Relaxed structures from a DFT study of SiCl(CH3)3 adsorbed on Ir(111)

They can include metastable forms and reference structures, such as a clean host or a free molecule. Learned potentials proposed many of the starting structures, and made any amorphous part.

A slab (C3ClH9Ir96Si), relaxed in rev-vdW-DF2 with the first 64 atoms held:
110
Lattice="10.9144 0 0 -5.4572 9.4522 0 0 0 30" pbc="T T F"
Ir 1.364 0.788 6
Ir 4.093 0.788 6
Ir 6.822 0.788 6
Ir 9.55 0.788 6
Ir 0 3.151 6
Ir 2.729 3.151 6
Ir 5.457 3.151 6
Ir 8.186 3.151 6
Ir -1.364 5.514 6
Ir 1.364 5.514 6
Ir 4.093 5.514 6
Ir 6.822 5.514 6
Ir -2.729 7.877 6
Ir 0 7.877 6
Ir 2.729 7.877 6
Ir 5.457 7.877 6
Ir 0 0 8.228
Ir 2.729 0 8.228
Ir 5.457 0 8.228
Ir 8.186 0 8.228
Ir -1.364 2.363 8.228
Ir 1.364 2.363 8.228
Ir 4.093 2.363 8.228
Ir 6.822 2.363 8.228
Ir -2.729 4.726 8.228
Ir 0 4.726 8.228
Ir 2.729 4.726 8.228
Ir 5.457 4.726 8.228
Ir -4.093 7.089 8.228
Ir -1.364 7.089 8.228
Ir 1.364 7.089 8.228
Ir 4.093 7.089 8.228
Ir 0 1.575 10.456
Ir 2.729 1.575 10.456
Ir 5.457 1.575 10.456
Ir 8.186 1.575 10.456
Ir -1.364 3.938 10.456
Ir 1.364 3.938 10.456
Ir 4.093 3.938 10.456
Ir 6.822 3.938 10.456
Ir -2.729 6.301 10.456
Ir 0 6.301 10.456
Ir 2.729 6.301 10.456
Ir 5.457 6.301 10.456
Ir -4.093 8.665 10.456
Ir -1.364 8.665 10.456
Ir 1.364 8.665 10.456
Ir 4.093 8.665 10.456
Ir 1.364 0.788 12.684
Ir 4.093 0.788 12.684
Ir 6.822 0.788 12.684
Ir 9.55 0.788 12.684
Ir 0 3.151 12.684
Ir 2.729 3.151 12.684
Ir 5.457 3.151 12.684
Ir 8.186 3.151 12.684
Ir -1.364 5.514 12.684
Ir 1.364 5.514 12.684
Ir 4.093 5.514 12.684
Ir 6.822 5.514 12.684
Ir -2.729 7.877 12.684
Ir 0 7.877 12.684
Ir 2.729 7.877 12.684
Ir 5.457 7.877 12.684
Ir -1.361 2.361 14.901
Ir 1.37 2.362 14.897
Ir 4.097 2.362 14.898
Ir 6.826 2.362 14.901
Ir -2.725 4.723 14.901
Ir 0.006 4.724 14.899
Ir 2.734 4.733 14.922
Ir 5.459 4.725 14.9
Ir -4.089 7.087 14.897
Ir -1.36 7.087 14.899
Ir 1.377 7.083 14.921
Ir 4.092 7.084 14.917
Ir -5.452 9.448 14.897
Ir 0.004 9.449 14.9
Ir 2.733 9.448 14.899
Ir -2.724 9.45 14.898
Ir 0.011 1.566 17.083
Ir 2.742 1.566 17.082
Ir 5.47 1.568 17.084
Ir 8.199 1.569 17.084
Ir -1.355 3.929 17.084
Ir 1.365 3.918 17.078
Ir 4.117 3.914 17.08
Ir 6.834 3.931 17.086
Ir -2.718 6.295 17.081
Ir -0.006 6.291 17.08
Ir 5.491 6.292 17.077
Ir -4.08 8.658 17.082
Ir -1.355 8.66 17.082
Ir 1.37 8.675 17.08
Ir 4.111 8.676 17.076
Ir 2.737 6.293 17.153
H 1.088 3.545 19.717
H -0.464 6.25 19.709
Cl 3.01 6.44 19.716
C 1.47 3.766 20.73
C -0.08 6.474 20.721
H 2.464 3.305 20.824
H 0.025 7.565 20.807
Si 1.526 5.597 21.044
H -0.841 6.136 21.443
H 0.789 3.285 21.451
C 2.251 6.018 22.714
H 3.239 5.558 22.849
H 2.353 7.105 22.842
H 1.587 5.641 23.508

A slab (C3ClH9Ir96Si), relaxed in rev-vdW-DF2 with the first 64 atoms held:
110
Lattice="10.9144 0 0 -5.4572 9.4522 0 0 0 30" pbc="T T F"
Ir 1.364 0.788 6
Ir 4.093 0.788 6
Ir 6.822 0.788 6
Ir 9.55 0.788 6
Ir 0 3.151 6
Ir 2.729 3.151 6
Ir 5.457 3.151 6
Ir 8.186 3.151 6
Ir -1.364 5.514 6
Ir 1.364 5.514 6
Ir 4.093 5.514 6
Ir 6.822 5.514 6
Ir -2.729 7.877 6
Ir 0 7.877 6
Ir 2.729 7.877 6
Ir 5.457 7.877 6
Ir 0 0 8.228
Ir 2.729 0 8.228
Ir 5.457 0 8.228
Ir 8.186 0 8.228
Ir -1.364 2.363 8.228
Ir 1.364 2.363 8.228
Ir 4.093 2.363 8.228
Ir 6.822 2.363 8.228
Ir -2.729 4.726 8.228
Ir 0 4.726 8.228
Ir 2.729 4.726 8.228
Ir 5.457 4.726 8.228
Ir -4.093 7.089 8.228
Ir -1.364 7.089 8.228
Ir 1.364 7.089 8.228
Ir 4.093 7.089 8.228
Ir 0 1.575 10.456
Ir 2.729 1.575 10.456
Ir 5.457 1.575 10.456
Ir 8.186 1.575 10.456
Ir -1.364 3.938 10.456
Ir 1.364 3.938 10.456
Ir 4.093 3.938 10.456
Ir 6.822 3.938 10.456
Ir -2.729 6.301 10.456
Ir 0 6.301 10.456
Ir 2.729 6.301 10.456
Ir 5.457 6.301 10.456
Ir -4.093 8.665 10.456
Ir -1.364 8.665 10.456
Ir 1.364 8.665 10.456
Ir 4.093 8.665 10.456
Ir 1.364 0.788 12.684
Ir 4.093 0.788 12.684
Ir 6.822 0.788 12.684
Ir 9.55 0.788 12.684
Ir 0 3.151 12.684
Ir 2.729 3.151 12.684
Ir 5.457 3.151 12.684
Ir 8.186 3.151 12.684
Ir -1.364 5.514 12.684
Ir 1.364 5.514 12.684
Ir 4.093 5.514 12.684
Ir 6.822 5.514 12.684
Ir -2.729 7.877 12.684
Ir 0 7.877 12.684
Ir 2.729 7.877 12.684
Ir 5.457 7.877 12.684
Ir 0.002 0 14.9
Ir 5.463 -0.001 14.899
Ir 8.19 0.007 14.92
Ir 1.368 2.361 14.899
Ir 4.097 2.361 14.9
Ir 6.832 2.357 14.919
Ir 9.548 2.357 14.92
Ir -2.724 4.721 14.899
Ir 0.005 4.722 14.896
Ir 2.733 4.724 14.898
Ir 5.46 4.723 14.898
Ir -4.088 7.088 14.901
Ir -1.361 7.088 14.901
Ir 1.37 7.088 14.897
Ir 4.097 7.088 14.898
Ir -2.725 9.449 14.9
Ir 0.033 1.566 17.08
Ir 2.741 1.569 17.084
Ir 5.45 1.565 17.081
Ir 1.377 3.932 17.083
Ir 4.104 3.932 17.083
Ir -1.345 3.95 17.076
Ir 6.826 3.951 17.078
Ir -2.715 6.295 17.085
Ir 0.012 6.293 17.083
Ir 2.741 6.291 17.082
Ir 5.471 6.293 17.081
Ir 1.366 8.646 17.078
Ir 4.116 8.643 17.08
Ir -4.079 8.657 17.085
Ir -1.354 8.656 17.084
Ir 8.199 1.565 17.152
Cl 8.201 1.868 19.719
H 1.191 8.21 19.718
H 4.309 8.214 19.712
C 1.192 8.652 20.731
C 4.311 8.657 20.724
H 0.296 9.283 20.825
H 5.205 9.291 20.812
Si 8.208 0.162 21.046
H 4.395 7.828 21.446
H 1.114 7.821 21.452
C 8.211 0.999 22.717
H 9.102 1.629 22.846
H 7.319 1.627 22.85
H 8.214 0.235 23.511

A slab (C3ClH9Ir96Si), relaxed in rev-vdW-DF2 with the first 64 atoms held:
110
Lattice="10.9144 0 0 -5.4572 9.4522 0 0 0 30" pbc="T T F"
Ir 1.364 0.788 6
Ir 4.093 0.788 6
Ir 6.822 0.788 6
Ir 9.55 0.788 6
Ir 0 3.151 6
Ir 2.729 3.151 6
Ir 5.457 3.151 6
Ir 8.186 3.151 6
Ir -1.364 5.514 6
Ir 1.364 5.514 6
Ir 4.093 5.514 6
Ir 6.822 5.514 6
Ir -2.729 7.877 6
Ir 0 7.877 6
Ir 2.729 7.877 6
Ir 5.457 7.877 6
Ir 0 0 8.228
Ir 2.729 0 8.228
Ir 5.457 0 8.228
Ir 8.186 0 8.228
Ir -1.364 2.363 8.228
Ir 1.364 2.363 8.228
Ir 4.093 2.363 8.228
Ir 6.822 2.363 8.228
Ir -2.729 4.726 8.228
Ir 0 4.726 8.228
Ir 2.729 4.726 8.228
Ir 5.457 4.726 8.228
Ir -4.093 7.089 8.228
Ir -1.364 7.089 8.228
Ir 1.364 7.089 8.228
Ir 4.093 7.089 8.228
Ir 0 1.575 10.456
Ir 2.729 1.575 10.456
Ir 5.457 1.575 10.456
Ir 8.186 1.575 10.456
Ir -1.364 3.938 10.456
Ir 1.364 3.938 10.456
Ir 4.093 3.938 10.456
Ir 6.822 3.938 10.456
Ir -2.729 6.301 10.456
Ir 0 6.301 10.456
Ir 2.729 6.301 10.456
Ir 5.457 6.301 10.456
Ir -4.093 8.665 10.456
Ir -1.364 8.665 10.456
Ir 1.364 8.665 10.456
Ir 4.093 8.665 10.456
Ir 1.364 0.788 12.684
Ir 4.093 0.788 12.684
Ir 6.822 0.788 12.684
Ir 9.55 0.788 12.684
Ir 0 3.151 12.684
Ir 2.729 3.151 12.684
Ir 5.457 3.151 12.684
Ir 8.186 3.151 12.684
Ir -1.364 5.514 12.684
Ir 1.364 5.514 12.684
Ir 4.093 5.514 12.684
Ir 6.822 5.514 12.684
Ir -2.729 7.877 12.684
Ir 0 7.877 12.684
Ir 2.729 7.877 12.684
Ir 5.457 7.877 12.684
Ir -1.361 2.361 14.902
Ir 1.368 2.36 14.905
Ir 4.097 2.361 14.902
Ir 6.825 2.361 14.901
Ir -2.725 4.724 14.901
Ir 0.004 4.724 14.902
Ir 2.733 4.724 14.902
Ir 5.462 4.724 14.901
Ir -4.089 7.087 14.901
Ir -1.36 7.087 14.902
Ir 1.368 7.087 14.903
Ir 4.097 7.087 14.902
Ir 0.004 9.45 14.902
Ir 2.732 9.45 14.902
Ir -5.453 9.45 14.905
Ir -2.725 9.45 14.905
Ir 0.01 1.569 17.089
Ir 2.744 1.57 17.089
Ir 5.473 1.568 17.083
Ir 8.196 1.567 17.083
Ir -1.352 3.933 17.083
Ir 1.377 3.935 17.084
Ir 4.106 3.933 17.083
Ir 6.834 3.931 17.084
Ir -2.714 6.292 17.083
Ir 0.013 6.294 17.085
Ir 2.741 6.294 17.085
Ir 5.468 6.292 17.084
Ir -4.08 8.653 17.089
Ir -1.348 8.655 17.084
Ir 1.377 8.657 17.085
Ir 4.103 8.655 17.084
H -0.201 1.632 19.61
H 2.91 1.692 19.613
H -4.048 8.419 19.643
C -0.19 1.63 20.722
C 2.888 1.704 20.725
C -4.044 8.452 20.754
H 2.883 2.757 21.043
H 9.817 1.106 21.058
H 3.818 1.233 21.077
H -0.244 2.677 21.055
H -3.135 7.935 21.096
H 5.993 7.889 21.104
Si 1.37 0.784 21.309
Cl 1.366 0.809 23.397

A slab (C3ClH9Ir96Si), relaxed in rev-vdW-DF2 with the first 64 atoms held:
110
Lattice="10.9144 0 0 -5.4572 9.4522 0 0 0 30" pbc="T T F"
Ir 1.364 0.788 6
Ir 4.093 0.788 6
Ir 6.822 0.788 6
Ir 9.55 0.788 6
Ir 0 3.151 6
Ir 2.729 3.151 6
Ir 5.457 3.151 6
Ir 8.186 3.151 6
Ir -1.364 5.514 6
Ir 1.364 5.514 6
Ir 4.093 5.514 6
Ir 6.822 5.514 6
Ir -2.729 7.877 6
Ir 0 7.877 6
Ir 2.729 7.877 6
Ir 5.457 7.877 6
Ir 0 0 8.228
Ir 2.729 0 8.228
Ir 5.457 0 8.228
Ir 8.186 0 8.228
Ir -1.364 2.363 8.228
Ir 1.364 2.363 8.228
Ir 4.093 2.363 8.228
Ir 6.822 2.363 8.228
Ir -2.729 4.726 8.228
Ir 0 4.726 8.228
Ir 2.729 4.726 8.228
Ir 5.457 4.726 8.228
Ir -4.093 7.089 8.228
Ir -1.364 7.089 8.228
Ir 1.364 7.089 8.228
Ir 4.093 7.089 8.228
Ir 0 1.575 10.456
Ir 2.729 1.575 10.456
Ir 5.457 1.575 10.456
Ir 8.186 1.575 10.456
Ir -1.364 3.938 10.456
Ir 1.364 3.938 10.456
Ir 4.093 3.938 10.456
Ir 6.822 3.938 10.456
Ir -2.729 6.301 10.456
Ir 0 6.301 10.456
Ir 2.729 6.301 10.456
Ir 5.457 6.301 10.456
Ir -4.093 8.665 10.456
Ir -1.364 8.665 10.456
Ir 1.364 8.665 10.456
Ir 4.093 8.665 10.456
Ir 1.364 0.788 12.684
Ir 4.093 0.788 12.684
Ir 6.822 0.788 12.684
Ir 9.55 0.788 12.684
Ir 0 3.151 12.684
Ir 2.729 3.151 12.684
Ir 5.457 3.151 12.684
Ir 8.186 3.151 12.684
Ir -1.364 5.514 12.684
Ir 1.364 5.514 12.684
Ir 4.093 5.514 12.684
Ir 6.822 5.514 12.684
Ir -2.729 7.877 12.684
Ir 0 7.877 12.684
Ir 2.729 7.877 12.684
Ir 5.457 7.877 12.684
Ir -1.358 2.362 14.899
Ir 1.368 2.37 14.921
Ir 4.095 2.362 14.9
Ir 6.825 2.359 14.901
Ir -2.725 4.725 14.898
Ir 0.008 4.721 14.916
Ir 2.724 4.72 14.921
Ir 5.46 4.724 14.898
Ir -4.089 7.087 14.898
Ir -1.361 7.087 14.898
Ir 1.368 7.084 14.899
Ir 4.097 7.085 14.898
Ir -5.452 9.451 14.897
Ir -2.725 9.451 14.898
Ir 0.005 9.451 14.9
Ir 2.732 9.45 14.902
Ir 0.001 1.554 17.078
Ir 2.752 1.552 17.08
Ir 5.473 1.566 17.085
Ir 8.198 1.566 17.084
Ir -1.372 3.928 17.078
Ir 4.125 3.93 17.08
Ir 6.837 3.931 17.081
Ir -2.718 6.295 17.083
Ir 0.006 6.314 17.078
Ir 2.747 6.311 17.078
Ir 5.471 6.296 17.082
Ir -4.082 8.655 17.082
Ir -1.35 8.655 17.081
Ir 1.378 8.658 17.084
Ir 4.106 8.657 17.085
Ir 1.382 3.928 17.153
H 3.006 1.16 19.71
H 4.586 3.85 19.71
Cl 1.119 4.084 19.718
C 2.623 1.384 20.721
C 4.208 4.071 20.724
H 1.623 0.935 20.81
H 4.118 5.163 20.821
Si 2.59 3.214 21.043
H 3.295 0.891 21.444
H 4.966 3.715 21.442
C 1.869 3.637 22.714
H 0.874 3.188 22.846
H 1.78 4.724 22.847
H 2.527 3.248 23.507

A slab (C3ClH9Ir96Si), relaxed in rev-vdW-DF2 with the first 64 atoms held:
110
Lattice="10.9144 0 0 -5.4572 9.4522 0 0 0 30" pbc="T T F"
Ir 1.364 0.788 6
Ir 4.093 0.788 6
Ir 6.822 0.788 6
Ir 9.55 0.788 6
Ir 0 3.151 6
Ir 2.729 3.151 6
Ir 5.457 3.151 6
Ir 8.186 3.151 6
Ir -1.364 5.514 6
Ir 1.364 5.514 6
Ir 4.093 5.514 6
Ir 6.822 5.514 6
Ir -2.729 7.877 6
Ir 0 7.877 6
Ir 2.729 7.877 6
Ir 5.457 7.877 6
Ir 0 0 8.228
Ir 2.729 0 8.228
Ir 5.457 0 8.228
Ir 8.186 0 8.228
Ir -1.364 2.363 8.228
Ir 1.364 2.363 8.228
Ir 4.093 2.363 8.228
Ir 6.822 2.363 8.228
Ir -2.729 4.726 8.228
Ir 0 4.726 8.228
Ir 2.729 4.726 8.228
Ir 5.457 4.726 8.228
Ir -4.093 7.089 8.228
Ir -1.364 7.089 8.228
Ir 1.364 7.089 8.228
Ir 4.093 7.089 8.228
Ir 0 1.575 10.456
Ir 2.729 1.575 10.456
Ir 5.457 1.575 10.456
Ir 8.186 1.575 10.456
Ir -1.364 3.938 10.456
Ir 1.364 3.938 10.456
Ir 4.093 3.938 10.456
Ir 6.822 3.938 10.456
Ir -2.729 6.301 10.456
Ir 0 6.301 10.456
Ir 2.729 6.301 10.456
Ir 5.457 6.301 10.456
Ir -4.093 8.665 10.456
Ir -1.364 8.665 10.456
Ir 1.364 8.665 10.456
Ir 4.093 8.665 10.456
Ir 1.364 0.788 12.684
Ir 4.093 0.788 12.684
Ir 6.822 0.788 12.684
Ir 9.55 0.788 12.684
Ir 0 3.151 12.684
Ir 2.729 3.151 12.684
Ir 5.457 3.151 12.684
Ir 8.186 3.151 12.684
Ir -1.364 5.514 12.684
Ir 1.364 5.514 12.684
Ir 4.093 5.514 12.684
Ir 6.822 5.514 12.684
Ir -2.729 7.877 12.684
Ir 0 7.877 12.684
Ir 2.729 7.877 12.684
Ir 5.457 7.877 12.684
Ir -1.36 2.361 14.902
Ir 1.369 2.361 14.901
Ir 4.096 2.361 14.902
Ir 6.825 2.361 14.902
Ir -2.725 4.724 14.902
Ir 0.005 4.723 14.901
Ir 2.733 4.723 14.901
Ir 5.461 4.724 14.901
Ir -4.089 7.087 14.903
Ir -1.36 7.087 14.902
Ir 1.368 7.087 14.902
Ir 4.097 7.087 14.902
Ir -5.454 9.45 14.902
Ir 0.004 9.45 14.902
Ir 2.732 9.45 14.907
Ir -2.725 9.45 14.901
Ir 0.016 1.57 17.083
Ir 2.741 1.568 17.084
Ir 5.467 1.569 17.084
Ir 8.199 1.572 17.089
Ir -1.351 3.933 17.084
Ir 1.377 3.931 17.085
Ir 4.106 3.931 17.084
Ir 6.834 3.933 17.084
Ir -2.716 6.294 17.086
Ir 0.011 6.292 17.084
Ir 2.741 6.29 17.083
Ir 5.472 6.292 17.084
Ir -4.078 8.657 17.084
Ir -1.354 8.656 17.084
Ir 1.374 8.655 17.089
Ir 4.109 8.655 17.089
H 8.183 1.775 19.632
H 1.197 8.518 19.623
H 4.309 8.55 19.622
C 8.179 1.752 20.743
C 1.215 8.518 20.734
C 4.295 8.556 20.733
H 7.276 2.283 21.081
H 9.064 2.308 21.088
H 1.206 7.469 21.064
H 4.333 7.509 21.069
H 0.29 9.005 21.078
H 5.207 9.069 21.072
Si 2.744 9.424 21.313
Cl 2.746 9.416 23.401
